Relaxed structures: Pnma SrV2O6(100) on P63/mmc Sc2O2S(0001)

1 cell of SrV2O6(100) on 4 of Sc2O2S(0001), with [010] along [11-20]; the film is strained by −2.5% and −3.2% in the plane and +3.1% along its normal. The learned potential PET-MAD placed the film on the substrate, for up to three pairs of terminations. DFT then relaxed up to 6 Å on each side of the interface, with the rest of the substrate held and the rest of the film rigid, and the same atoms of each slab alone.

The interface (72 O, 12 S, 24 Sc, 8 Sr and 16 V atoms), relaxed in r2SCAN+rVV10:
132
Lattice="3.5274 0 0 0 12.2192 0 0 0 56" pbc="T T F"
O 3.525 2.038 6.925
O 1.761 5.092 6.925
O 3.525 8.147 6.925
O 1.761 11.202 6.925
Sc 1.759 1.018 7.502
Sc 3.523 4.072 7.502
Sc 1.759 7.127 7.502
Sc 3.523 10.182 7.502
S 3.523 -0.001 9.285
S 1.76 3.054 9.285
S 3.523 6.109 9.285
S 1.76 9.163 9.285
Sc 1.76 1.016 11.073
Sc 3.524 4.071 11.073
Sc 1.76 7.126 11.073
Sc 3.524 10.181 11.073
O 3.523 2.036 11.589
O 1.76 5.091 11.589
O 3.523 8.146 11.589
O 1.76 11.201 11.589
O 1.764 1.018 13.219
O 0 4.073 13.219
O 1.764 7.128 13.219
O 0 10.183 13.219
Sc 0 2.036 13.743
Sc 1.764 5.091 13.743
Sc 0 8.146 13.743
Sc 1.764 11.201 13.743
S 0 0 15.536
S 1.764 3.055 15.536
S 0 6.11 15.536
S 1.764 9.164 15.536
Sc 0 2.036 17.328
Sc 1.764 5.091 17.328
Sc 0 8.146 17.328
Sc 1.764 11.201 17.328
O 1.764 1.018 17.852
O 0 4.073 17.852
O 1.764 7.128 17.852
O 0 10.183 17.852
O 0 2.037 19.48
O 1.763 5.086 19.477
O 0 8.149 19.472
O 1.764 11.203 19.47
Sc 1.764 1.021 19.995
Sc 3.527 4.073 20.012
Sc 1.763 7.123 19.993
Sc 0 10.182 19.986
S 1.763 3.058 21.816
S 3.526 6.118 21.775
S 1.763 9.173 21.781
S 3.527 12.199 21.773
Sc 1.763 0.993 23.559
Sc 1.762 7.142 23.555
Sc 3.526 10.173 23.584
Sc 3.525 4.078 23.7
O 3.526 1.947 24.132
O 1.761 5.16 24.09
O 3.526 8.16 24.145
O 1.763 11.18 24.163
O 3.518 4.062 25.915
V 3.516 3.77 27.491
O 3.516 2.12 27.752
O 1.753 4.252 27.927
O 3.515 11.158 28.575
Sr 1.752 0.714 28.869
O 3.516 4.752 29.416
O 3.515 8.727 29.7
V 1.752 4.307 29.912
V 3.515 10.324 30.015
O 1.752 2.771 30.359
O 1.751 10.656 30.547
O 3.515 0.629 30.759
O 1.752 5.261 31.329
Sr 3.516 6.942 31.383
O 3.515 10.483 32.182
O 1.752 8.394 32.304
V 3.515 0.814 32.406
V 1.752 10.021 32.609
O 1.751 0.306 32.803
O 3.515 2.431 32.752
O 3.516 5.746 33.536
Sr 1.752 3.951 33.791
O 1.752 10.188 34.259
O 3.514 0.081 34.428
O 3.515 8.054 34.697
V 1.751 0.392 34.934
V 3.516 6.503 35.053
O 1.749 1.943 35.29
O 1.752 6.19 35.56
O 3.515 4.072 35.727
Sr 3.515 10.061 36.197
O 1.751 11.855 36.453
O 3.516 6.436 37.183
O 1.752 8.511 37.21
V 3.514 3.911 37.388
V 1.752 6.918 37.583
O 3.514 2.318 37.76
O 1.751 4.396 37.789
O 3.514 11.2 38.523
Sr 1.75 0.773 38.778
O 1.752 6.756 39.243
O 3.516 4.639 39.407
O 3.516 8.886 39.667
V 1.752 4.328 39.918
V 3.513 10.434 40.036
O 1.755 2.779 40.284
O 1.75 10.747 40.546
O 3.515 0.654 40.712
Sr 3.515 6.883 41.18
O 1.752 5.09 41.433
O 1.752 8.402 42.206
O 3.514 10.516 42.151
V 3.514 0.833 42.363
V 1.75 10.017 42.55
O 3.516 2.451 42.67
O 1.75 0.367 42.774
Sr 1.751 3.936 43.632
O 3.515 5.592 43.603
O 1.751 10.206 44.185
O 3.514 0.179 44.401
O 3.519 8.047 44.625
V 1.75 0.505 44.946
V 3.515 6.508 45.059
O 1.751 2.1 45.265
O 1.751 6.027 45.499
Sr 3.514 10.072 46.107
O 1.751 11.89 46.382
O 3.515 6.558 47.047
O 1.751 8.726 47.185
V 1.751 7.068 47.518
O 1.749 6.874 49.074

The strained slab of Pnma SrV2O6(100) alone (48 O, 8 Sr and 16 V atoms), relaxed in r2SCAN+rVV10:
72
Lattice="3.5274 0 0 0 12.2192 0 0 0 38.4" pbc="T T F"
O 3.513 3.969 7.605
V 3.514 3.748 9.161
O 3.513 2.087 9.486
O 1.75 4.243 9.64
O 3.513 11.155 10.308
Sr 1.75 0.747 10.563
O 3.514 4.79 11.17
O 3.514 8.727 11.426
V 1.75 4.31 11.622
V 3.514 10.323 11.743
O 1.75 2.772 12.07
O 1.75 10.645 12.291
O 3.513 0.623 12.492
O 1.75 5.241 13.069
Sr 3.514 6.895 13.056
O 3.514 10.466 13.914
O 1.75 8.371 14.031
V 3.513 0.812 14.129
V 1.75 9.993 14.322
O 1.75 0.312 14.528
O 3.514 2.429 14.469
O 3.515 5.741 15.25
Sr 1.751 3.946 15.505
O 1.75 10.183 15.973
O 3.513 0.075 16.142
O 3.513 8.049 16.411
V 1.749 0.387 16.648
V 3.515 6.498 16.767
O 1.748 1.937 17.004
O 1.75 6.185 17.274
O 3.514 4.067 17.441
Sr 3.514 10.056 17.911
O 1.75 11.85 18.167
O 3.514 6.43 18.897
O 1.75 8.506 18.924
V 3.513 3.906 19.102
V 1.751 6.913 19.297
O 3.513 2.313 19.474
O 1.75 4.391 19.503
O 3.513 11.195 20.237
Sr 1.749 0.767 20.491
O 1.75 6.751 20.957
O 3.514 4.634 21.122
O 3.515 8.881 21.381
V 1.751 4.323 21.632
V 3.512 10.429 21.75
O 1.753 2.774 21.998
O 1.749 10.742 22.26
O 3.513 0.649 22.426
Sr 3.514 6.877 22.894
O 1.751 5.085 23.147
O 1.751 8.397 23.92
O 3.513 10.511 23.865
V 3.513 0.828 24.077
V 1.748 10.012 24.264
O 3.514 2.446 24.384
O 1.749 0.362 24.488
Sr 1.75 3.931 25.346
O 3.514 5.586 25.317
O 1.75 10.201 25.899
O 3.513 0.173 26.115
O 3.518 8.042 26.339
V 1.748 0.5 26.66
V 3.513 6.503 26.773
O 1.75 2.095 26.979
O 1.75 6.022 27.212
Sr 3.512 10.066 27.821
O 1.75 11.885 28.096
O 3.513 6.553 28.761
O 1.749 8.721 28.899
V 1.75 7.063 29.232
O 1.748 6.869 30.788
